Relaxed structures: Cmcm CaAg(001) on Im-3m Fe(110)

2 cells of CaAg(001) on 8 of Fe(110), with [100] along [1-10]; the film is strained by +1.5% and +1.3% in the plane and −1.3% along its normal. The learned potential PET-MAD placed the film on the substrate, for up to three pairs of terminations. DFT then relaxed up to 6 Å on each side of the interface, with the rest of the substrate held and the rest of the film rigid, and the same atoms of each slab alone.

The interface (10 Ag, 10 Ca and 48 Fe atoms), relaxed in r2SCAN+rVV10:
68
Lattice="-3.2966 2.3311 0 -6.5933 -9.3243 0 0 0 35.84" pbc="T T F"
Fe -5.769 -8.159 7.107
Fe -6.593 -5.828 7.107
Fe -4.121 -5.828 7.107
Fe -4.945 -3.497 7.107
Fe -2.472 -3.497 7.107
Fe -3.297 -1.166 7.107
Fe -0.824 -1.166 7.107
Fe -1.648 1.165 7.107
Fe -7.417 -6.993 9.126
Fe -4.945 -6.993 9.126
Fe -5.769 -4.662 9.126
Fe -3.297 -4.662 9.126
Fe -4.121 -2.331 9.126
Fe -1.648 -2.331 9.126
Fe -2.473 0 9.126
Fe 0 0 9.126
Fe -5.769 -8.159 11.144
Fe -6.593 -5.828 11.144
Fe -4.121 -5.828 11.144
Fe -4.945 -3.497 11.144
Fe -2.473 -3.497 11.144
Fe -3.297 -1.166 11.144
Fe -0.824 -1.165 11.144
Fe -1.648 1.165 11.144
Fe -7.418 -6.989 13.169
Fe -4.947 -6.989 13.165
Fe -5.773 -4.662 13.169
Fe -6.593 -2.333 13.166
Fe -4.116 -2.331 13.168
Fe -4.94 -0.002 13.164
Fe -2.47 -0.004 13.167
Fe 0 -0.001 13.165
Fe -5.768 -8.144 15.176
Fe -6.599 -5.815 15.205
Fe -4.136 -5.831 15.189
Fe -4.947 -3.5 15.183
Fe -5.755 -1.162 15.175
Fe -3.28 -1.167 15.203
Fe -4.117 1.149 15.185
Fe -1.649 1.161 15.183
Fe -9.879 -6.997 17.108
Fe -3.3 -4.652 17.117
Fe -7.448 -6.983 17.198
Fe -4.093 -2.354 17.194
Fe -4.99 -6.969 17.261
Fe -5.784 -4.628 17.274
Fe -4.901 -0.036 17.252
Fe -2.432 -0.005 17.278
Ag -7.179 -5.413 19.537
Ag -2.66 -1.615 19.543
Ca -7.073 -8.5 19.793
Ca -5.596 -2.55 19.795
Ca -5.228 -5.83 21.945
Ca -3.693 0.079 21.947
Ag -8.257 -6.613 21.953
Ag -3.423 -3.039 21.955
Ca -7.172 -8.451 24.261
Ag -7.394 -5.286 24.261
Ca -5.524 -2.623 24.261
Ag -2.449 -1.79 24.261
Ag -8.382 -6.67 26.546
Ca -5.286 -5.798 26.532
Ag -3.437 -3.174 26.546
Ca -3.638 0.029 26.532
Ag -7.337 -5.206 28.74
Ag -2.392 -1.709 28.74
Ca -7.133 -8.405 28.75
Ca -5.485 -2.577 28.75

The strained slab of Cmcm CaAg(001) alone (10 Ag and 10 Ca atoms), relaxed in r2SCAN+rVV10:
20
Lattice="-3.2966 2.3311 0 -6.5933 -9.3243 0 0 0 22.4" pbc="T T F"
Ca -7.086 -8.35 6.706
Ag -7.298 -5.157 6.734
Ca -5.439 -2.52 6.705
Ag -2.355 -1.658 6.735
Ag -8.322 -6.599 8.903
Ca -5.237 -5.738 8.936
Ag -3.379 -3.103 8.903
Ca -3.591 0.091 8.937
Ca -7.128 -8.401 11.203
Ag -7.35 -5.236 11.203
Ca -5.48 -2.574 11.203
Ag -2.405 -1.74 11.203
Ag -8.338 -6.62 13.488
Ca -5.242 -5.748 13.474
Ag -3.393 -3.124 13.488
Ca -3.594 0.079 13.474
Ca -7.089 -8.355 15.692
Ag -7.293 -5.156 15.682
Ca -5.441 -2.527 15.692
Ag -2.348 -1.659 15.682
